Relaxed surfaces of SnCo2Zr2Te (R3m)

Miller indices refer to the conventional cell with roughly a = 4.3 Å, c = 21.0 Å. A slab's termination, or an adsorbate's site, needn't be the most stable one. Unless it was free, the lattice is the bulk crystal's, which may come from another functional.

A (0001) slab (4 Co, 2 Sn, 2 Te and 4 Zr atoms), relaxed in r2SCAN+rVV10 with the first 6 atoms held:
12
Lattice="4.287 0 0 -2.1435 3.7127 0 0 0 27.1839" pbc="T T F"
Zr 2.144 1.238 10.869
Co 0 2.475 11.841
Te 0 0 12.702
Zr 0 2.475 14.482
Co 0 0 15.278
Sn 2.144 1.238 16.161
Zr 0 0 7.488
Co 2.144 1.238 8.333
Sn 0 2.475 9.151
Zr 0 0 17.88
Co 2.144 1.238 18.821
Te 0 2.475 19.608

A (11-20) slab (10 Co, 5 Sn, 5 Te and 10 Zr atoms), relaxed in r2SCAN+rVV10:
30
Lattice="7.4079 0 0 -2.4809 6.9986 0 0 0 23.574" pbc="T T F"
Sn 0.005 0.025 7.311
Te 2.422 3.5 7.44
Zr 4.955 1.749 7.582
Co 4.935 4.378 7.61
Zr -0.074 5.267 7.58
Co 2.497 0.841 7.754
Co 6.108 0.887 9.598
Zr 1.197 1.704 9.631
Zr 3.789 5.25 9.573
Sn -1.219 3.478 9.66
Co 1.226 4.422 9.652
Te 1.272 6.978 9.692
Co 2.508 0.878 11.787
Zr 4.977 1.782 11.787
Te 2.479 3.518 11.787
Co 4.91 4.361 11.787
Zr -0.083 5.24 11.787
Sn 4.896 6.993 11.787
Zr 1.197 1.704 13.943
Sn -1.219 3.478 13.914
Co 1.226 4.422 13.922
Te 1.272 6.978 13.882
Co 6.108 0.887 13.976
Zr 3.789 5.25 14.001
Co 2.497 0.841 15.82
Zr 4.955 1.749 15.992
Co 4.935 4.378 15.964
Zr -0.074 5.267 15.995
Te 2.422 3.5 16.134
Sn 0.005 0.025 16.263

A (01-12) slab (8 Co, 4 Sn, 4 Te and 8 Zr atoms), relaxed in r2SCAN+rVV10 with the first 12 atoms held:
24
Lattice="4.287 0 0 0 7.4079 0 0 0 27.2698" pbc="T T F"
Te 0 2.481 11.01
Sn 2.144 6.155 10.999
Co 2.144 1.257 11.889
Co 0 4.91 11.871
Zr 0 7.335 12.73
Zr 2.144 3.746 12.771
Te 2.144 1.241 14.509
Sn 0 4.915 14.499
Co 0 0.016 15.388
Co 2.144 3.669 15.37
Zr 2.144 6.094 16.23
Zr 0 2.506 16.271
Te 2.144 3.692 7.555
Sn 0 7.405 7.631
Co 2.144 6.164 8.331
Co 0 2.463 8.461
Zr 2.144 1.204 9.236
Zr 0 4.952 9.246
Te 0 0 18.009
Sn 2.144 3.67 18.026
Co 2.144 6.205 18.838
Co 0 2.408 18.913
Zr 0 4.901 19.669
Zr 2.144 1.245 19.755

A (01-15) slab (10 Co, 5 Sn, 5 Te and 10 Zr atoms), relaxed in r2SCAN+rVV10 with the first 12 atoms held:
30
Lattice="4.287 0 0 2.1435 9.3295 0 0 0 28.1613" pbc="T T F"
Te 4.287 0.985 11.689
Co 4.287 8.85 12.044
Zr 2.144 7.302 12.326
Sn 2.144 4.395 13.057
Co 4.287 2.914 13.398
Zr 2.144 1.497 13.796
Te 4.287 7.852 14.467
Co 2.144 6.388 14.823
Zr 4.287 4.839 15.104
Sn 4.287 1.933 15.836
Co 2.144 0.451 16.176
Zr 2.144 8.364 16.574
Sn 2.144 9.231 7.556
Co 4.287 7.918 7.93
Zr 2.144 6.335 8.279
Te 2.144 3.403 8.813
Co 4.287 1.905 9.327
Zr 2.144 0.449 9.563
Sn 4.287 6.859 10.286
Co 2.143 5.416 10.58
Zr 4.287 3.934 10.973
Te 2.143 5.379 17.269
Co 4.287 3.992 17.616
Zr 2.143 2.361 17.917
Sn 4.287 8.741 18.578
Co 2.144 7.291 18.994
Zr 4.286 5.884 19.411
Te 4.287 2.961 20.117
Co 2.143 1.388 20.184
Zr 2.144 9.235 20.533
